Relaxed structures: R-3m Sb2Te2Se(0001) on Fm-3m PbSe(100)

6 cells of Sb2Te2Se(0001) on 5 of PbSe(100), with [1-210] along [011]; the film is strained by +3.5% and −0.4% in the plane and −1.3% along its normal. The learned potential PET-MAD placed the film on the substrate, for up to three pairs of terminations. DFT then relaxed up to 6 Å on each side of the interface, with the rest of the substrate held and the rest of the film rigid, and the same atoms of each slab alone.

The interface (40 Pb, 36 Sb, 58 Se and 36 Te atoms), relaxed in r2SCAN+rVV10:
170
Lattice="4.3452 0 0 0 21.726 0 0 0 64.8" pbc="T T F"
Pb 2.167 2.171 6.535
Se 4.343 4.338 6.515
Pb 2.167 6.516 6.535
Se 4.343 8.683 6.515
Pb 2.167 10.861 6.535
Se 4.343 13.028 6.515
Pb 2.167 15.206 6.535
Se 4.343 17.373 6.515
Pb 2.167 19.552 6.535
Se 4.343 21.718 6.515
Pb 4.342 0 9.412
Se 2.168 2.169 9.42
Pb 4.342 4.345 9.412
Se 2.168 6.514 9.42
Pb 4.342 8.69 9.412
Se 2.168 10.859 9.42
Pb 4.342 13.035 9.412
Se 2.168 15.204 9.42
Pb 4.342 17.381 9.412
Se 2.168 19.55 9.42
Se 0 0 12.621
Pb 2.173 2.173 12.621
Se 0 4.345 12.621
Pb 2.173 6.518 12.621
Se 0 8.69 12.621
Pb 2.173 10.863 12.621
Se 0 13.036 12.621
Pb 2.173 15.208 12.621
Se 0 17.381 12.621
Pb 2.173 19.553 12.621
Pb 0 0 15.694
Se 2.173 2.173 15.694
Pb 0 4.345 15.694
Se 2.173 6.518 15.694
Pb 0 8.69 15.694
Se 2.173 10.863 15.694
Pb 0 13.036 15.694
Se 2.173 15.208 15.694
Pb 0 17.381 15.694
Se 2.173 19.553 15.694
Se 0 0 18.766
Pb 2.173 2.173 18.766
Se 0 4.345 18.766
Pb 2.173 6.518 18.766
Se 0 8.69 18.766
Pb 2.173 10.863 18.766
Se 0 13.036 18.766
Pb 2.173 15.208 18.766
Se 0 17.381 18.766
Pb 2.173 19.553 18.766
Pb 0 0 21.839
Se 2.173 2.173 21.839
Pb 0 4.345 21.839
Se 2.173 6.518 21.839
Pb 0 8.69 21.839
Se 2.173 10.863 21.839
Pb 0 13.036 21.839
Se 2.173 15.208 21.839
Pb 0 17.381 21.839
Se 2.173 19.553 21.839
Pb 2.169 2.164 25.011
Se 4.342 4.336 25.031
Pb 2.175 6.513 25.003
Se 4.343 8.691 25.027
Pb 2.169 10.864 25.011
Se 4.343 13.037 25.002
Pb 2.171 15.207 25.01
Se 4.34 17.376 24.976
Pb 2.172 19.547 25.009
Se 4.344 21.715 25.005
Se 2.148 2.155 27.922
Pb 0.01 4.334 27.945
Se 2.197 6.514 27.898
Pb 0.008 8.691 27.941
Se 2.148 10.872 27.92
Pb 4.338 13.042 27.926
Se 2.177 15.213 27.934
Pb 0.021 17.377 27.905
Se 2.178 19.539 27.934
Pb 4.339 21.71 27.928
Te 3.355 2.88 31.311
Te 1.115 6.471 31.329
Te 3.345 10.055 31.312
Te 1.148 13.668 31.291
Te 3.321 17.32 31.288
Te 1.137 20.979 31.294
Sb 3.378 0.43 33.02
Sb 1.105 4.043 33.04
Sb 3.361 7.644 33.05
Sb 1.119 11.253 33.02
Sb 3.364 14.876 33.004
Sb 1.102 18.524 33
Se 1.132 16.061 34.737
Se 3.344 19.68 34.747
Se 1.119 1.567 34.781
Se 3.362 5.19 34.808
Se 1.112 8.816 34.802
Se 3.352 12.442 34.765
Sb 3.323 2.739 36.532
Sb 1.151 6.36 36.532
Sb 3.323 9.981 36.532
Sb 1.151 13.602 36.532
Sb 3.323 17.223 36.532
Sb 1.151 20.844 36.532
Te 3.323 0.303 38.24
Te 1.15 3.924 38.24
Te 3.323 7.545 38.24
Te 1.15 11.166 38.24
Te 3.323 14.787 38.24
Te 1.15 18.408 38.24
Te 1.155 1.574 41.318
Te 3.327 5.195 41.318
Te 1.155 8.816 41.318
Te 3.327 12.437 41.318
Te 1.155 16.058 41.318
Te 3.327 19.679 41.318
Sb 3.326 2.756 43.023
Sb 1.154 6.377 43.023
Sb 3.326 9.998 43.023
Sb 1.154 13.619 43.023
Sb 3.326 17.24 43.023
Sb 1.154 20.861 43.023
Se 3.327 0.335 44.779
Se 1.154 3.956 44.779
Se 3.327 7.577 44.779
Se 1.154 11.198 44.779
Se 3.327 14.819 44.779
Se 1.154 18.44 44.779
Sb 1.151 1.532 46.536
Sb 3.323 5.153 46.536
Sb 1.151 8.774 46.536
Sb 3.323 12.395 46.536
Sb 1.151 16.016 46.536
Sb 3.323 19.637 46.536
Te 3.323 2.717 48.245
Te 1.15 6.338 48.245
Te 3.323 9.959 48.245
Te 1.15 13.58 48.245
Te 3.323 17.201 48.245
Te 1.15 20.822 48.245
Te 3.327 0.367 51.322
Te 1.155 3.988 51.322
Te 3.327 7.609 51.322
Te 1.155 11.23 51.322
Te 3.327 14.851 51.322
Te 1.155 18.472 51.322
Sb 1.154 1.549 53.028
Sb 3.326 5.17 53.028
Sb 1.154 8.791 53.028
Sb 3.326 12.412 53.028
Sb 1.154 16.033 53.028
Sb 3.326 19.654 53.028
Se 3.334 2.723 54.791
Se 1.162 6.344 54.791
Se 3.334 9.965 54.791
Se 1.162 13.586 54.791
Se 3.334 17.207 54.791
Se 1.162 20.828 54.791
Sb 3.326 0.285 56.565
Sb 1.153 3.906 56.565
Sb 3.326 7.527 56.565
Sb 1.153 11.148 56.565
Sb 3.326 14.769 56.565
Sb 1.153 18.39 56.565
Te 1.155 1.457 58.262
Te 3.328 5.078 58.262
Te 1.155 8.699 58.262
Te 3.328 12.32 58.262
Te 1.155 15.941 58.262
Te 3.328 19.562 58.262

The strained slab of R-3m Sb2Te2Se(0001) alone (36 Sb, 18 Se and 36 Te atoms), relaxed in r2SCAN+rVV10:
90
Lattice="4.3452 0 0 0 21.726 0 0 0 40.32" pbc="T T F"
Te 3.322 2.835 6.687
Te 1.15 6.455 6.688
Te 3.323 10.077 6.688
Te 1.15 13.697 6.687
Te 3.323 17.318 6.688
Te 1.15 20.94 6.687
Sb 3.323 0.401 8.39
Sb 1.15 4.021 8.39
Sb 3.322 7.643 8.39
Sb 1.15 11.264 8.39
Sb 3.322 14.883 8.389
Sb 1.15 18.505 8.39
Se 1.149 1.565 10.146
Se 3.322 5.186 10.146
Se 1.149 8.807 10.146
Se 3.322 12.428 10.146
Se 1.149 16.048 10.146
Se 3.322 19.669 10.146
Sb 3.322 2.734 11.907
Sb 1.149 6.355 11.907
Sb 3.322 9.976 11.907
Sb 1.149 13.597 11.907
Sb 3.322 17.218 11.907
Sb 1.149 20.839 11.907
Te 3.321 0.297 13.616
Te 1.148 3.918 13.616
Te 3.321 7.54 13.616
Te 1.148 11.161 13.616
Te 3.321 14.781 13.616
Te 1.148 18.402 13.616
Te 1.153 1.569 16.693
Te 3.326 5.19 16.693
Te 1.153 8.811 16.693
Te 3.326 12.432 16.693
Te 1.153 16.053 16.693
Te 3.326 19.674 16.693
Sb 3.325 2.751 18.399
Sb 1.152 6.372 18.399
Sb 3.325 9.993 18.399
Sb 1.152 13.614 18.399
Sb 3.325 17.235 18.399
Sb 1.152 20.856 18.399
Se 3.325 0.329 20.155
Se 1.152 3.95 20.155
Se 3.325 7.571 20.155
Se 1.152 11.192 20.155
Se 3.325 14.813 20.155
Se 1.152 18.434 20.155
Sb 1.149 1.527 21.912
Sb 3.322 5.148 21.912
Sb 1.149 8.769 21.912
Sb 3.322 12.39 21.912
Sb 1.149 16.011 21.912
Sb 3.322 19.632 21.912
Te 3.321 2.712 23.62
Te 1.148 6.332 23.62
Te 3.321 9.954 23.62
Te 1.148 13.575 23.62
Te 3.321 17.195 23.62
Te 1.148 20.817 23.62
Te 3.326 0.362 26.698
Te 1.153 3.983 26.698
Te 3.326 7.604 26.698
Te 1.153 11.225 26.698
Te 3.326 14.846 26.698
Te 1.153 18.467 26.698
Sb 1.152 1.544 28.403
Sb 3.325 5.165 28.403
Sb 1.152 8.786 28.403
Sb 3.325 12.407 28.403
Sb 1.152 16.028 28.403
Sb 3.325 19.649 28.403
Se 3.333 2.718 30.167
Se 1.16 6.339 30.167
Se 3.333 9.96 30.167
Se 1.16 13.581 30.167
Se 3.333 17.202 30.167
Se 1.16 20.823 30.167
Sb 3.324 0.279 31.941
Sb 1.151 3.9 31.941
Sb 3.324 7.521 31.941
Sb 1.151 11.142 31.941
Sb 3.324 14.763 31.941
Sb 1.151 18.384 31.941
Te 1.153 1.452 33.638
Te 3.326 5.073 33.638
Te 1.153 8.694 33.638
Te 3.326 12.315 33.638
Te 1.153 15.936 33.638
Te 3.326 19.557 33.638
